Relaxed surfaces of IrNiGe2 (Pmn21)

Miller indices refer to the conventional cell with roughly a = 3.6 Å, b = 5.3 Å, c = 6.1 Å. A slab's termination, or an adsorbate's site, needn't be the most stable one. Unless it was free, the lattice is the bulk crystal's, which may come from another functional.

A (101) slab (12 Ge, 6 Ir and 6 Ni atoms), relaxed in RPBE with the first 14 atoms held:
24
Lattice="5.4158 0 0 0 7.1853 0 0 0 22.7393" pbc="T T F"
Ge 3.095 1.245 6.078
Ge 2.321 4.838 6.078
Ir 1.356 2.74 6.884
Ir 4.06 6.333 6.884
Ni 4.051 3.3 7.131
Ni 1.365 6.893 7.131
Ge 5.101 1.238 7.979
Ge 0.315 4.831 7.979
Ge 2.422 2.988 9.057
Ge 2.994 6.58 9.057
Ir 1.335 0.941 9.971
Ir 4.081 4.533 9.971
Ni 4.056 1.474 10.286
Ni 1.359 5.067 10.286
Ge 0.283 2.982 11.144
Ge 5.133 6.575 11.144
Ge 2.411 1.163 12.247
Ge 3.004 4.756 12.247
Ir 4.137 2.669 13.137
Ir 1.279 6.262 13.137
Ni 1.397 3.243 13.258
Ni 4.019 6.836 13.258
Ge 0.37 1.15 14.117
Ge 5.046 4.743 14.117

A (101) slab (12 Ge, 6 Ir and 6 Ni atoms), relaxed in RPBE with the first 14 atoms held:
24
Lattice="5.4158 0 0 0 7.1853 0 0 0 22.7393" pbc="T T F"
Ge 0.374 1.153 6.107
Ge 5.041 4.746 6.107
Ni 1.406 3.244 6.945
Ni 4.01 6.837 6.945
Ir 4.14 2.672 7.096
Ir 1.276 6.264 7.096
Ge 2.42 1.159 7.992
Ge 2.996 4.751 7.992
Ge 0.33 2.991 9.057
Ge 5.085 6.583 9.057
Ni 4.056 1.474 9.953
Ni 1.359 5.067 9.953
Ir 1.335 0.941 10.269
Ir 4.081 4.533 10.269
Ge 2.47 2.957 11.179
Ge 2.946 6.549 11.179
Ge 5.095 1.216 12.255
Ge 0.321 4.808 12.255
Ni 4.06 3.278 13.118
Ni 1.356 6.871 13.118
Ir 1.364 2.717 13.337
Ir 4.052 6.31 13.337
Ge 3.095 1.22 14.16
Ge 2.321 4.812 14.16

A (101) slab with H added as an adsorbate (12 Ge, 1 H, 6 Ir and 6 Ni atoms), relaxed in RPBE with the first 14 atoms held:
25
Lattice="5.4158 0 0 0 7.1853 0 0 0 22.7393" pbc="T T F"
Ge 0.374 1.153 6.107
Ge 5.041 4.746 6.107
Ni 1.406 3.244 6.945
Ni 4.01 6.837 6.945
Ir 4.14 2.672 7.096
Ir 1.276 6.264 7.096
Ge 2.42 1.159 7.992
Ge 2.996 4.751 7.992
Ge 0.33 2.991 9.057
Ge 5.085 6.583 9.057
Ni 4.056 1.474 9.953
Ni 1.359 5.067 9.953
Ir 1.335 0.941 10.269
Ir 4.081 4.533 10.269
Ge 2.48 2.952 11.183
Ge 2.943 6.545 11.233
Ge 5.114 1.24 12.231
Ge 0.294 4.822 12.218
Ni 4.076 3.275 13.118
Ni 1.366 6.859 13.193
Ir 1.361 2.784 13.345
Ir 4.101 6.379 13.488
Ge 3.073 1.28 14.182
Ge 2.413 4.806 14.203
H 0.133 6.492 14.414

A (101) slab with H added as an adsorbate (12 Ge, 1 H, 6 Ir and 6 Ni atoms), relaxed in RPBE with the first 14 atoms held:
25
Lattice="5.4158 0 0 0 7.1853 0 0 0 22.7393" pbc="T T F"
Ge 3.095 1.245 6.078
Ge 2.321 4.838 6.078
Ir 1.356 2.74 6.884
Ir 4.06 6.333 6.884
Ni 4.051 3.3 7.131
Ni 1.365 6.893 7.131
Ge 5.101 1.238 7.979
Ge 0.315 4.831 7.979
Ge 2.422 2.988 9.057
Ge 2.994 6.58 9.057
Ir 1.335 0.941 9.971
Ir 4.081 4.533 9.971
Ni 4.056 1.474 10.286
Ni 1.359 5.067 10.286
Ge 0.282 2.987 11.158
Ge 5.147 6.584 11.184
Ge 2.419 1.147 12.234
Ge 2.947 4.74 12.208
Ir 4.121 2.703 13.15
Ni 1.405 3.205 13.29
Ni 4.059 6.798 13.34
Ir 1.377 6.314 13.4
Ge 5.085 4.722 14.115
Ge 0.324 1.195 14.177
H 2.694 6.392 14.456

A (101) slab with H added as an adsorbate (12 Ge, 1 H, 6 Ir and 6 Ni atoms), relaxed in RPBE with the first 14 atoms held:
25
Lattice="5.4158 0 0 0 7.1853 0 0 0 22.7393" pbc="T T F"
Ge 3.095 1.245 6.078
Ge 2.321 4.838 6.078
Ir 1.356 2.74 6.884
Ir 4.06 6.333 6.884
Ni 4.051 3.3 7.131
Ni 1.365 6.893 7.131
Ge 5.101 1.238 7.979
Ge 0.315 4.831 7.979
Ge 2.422 2.988 9.057
Ge 2.994 6.58 9.057
Ir 1.335 0.941 9.971
Ir 4.081 4.533 9.971
Ni 4.056 1.474 10.286
Ni 1.359 5.067 10.286
Ge 0.298 2.986 11.116
Ge 5.117 6.578 11.095
Ge 2.364 1.212 12.262
Ge 3.017 4.782 12.289
Ir 4.154 2.669 13.061
Ir 1.243 6.279 13.077
Ni 3.999 6.89 13.165
Ni 1.379 3.281 13.251
Ge 0.343 1.167 14.112
Ge 5.04 4.776 14.161
H 4.627 4.918 15.66
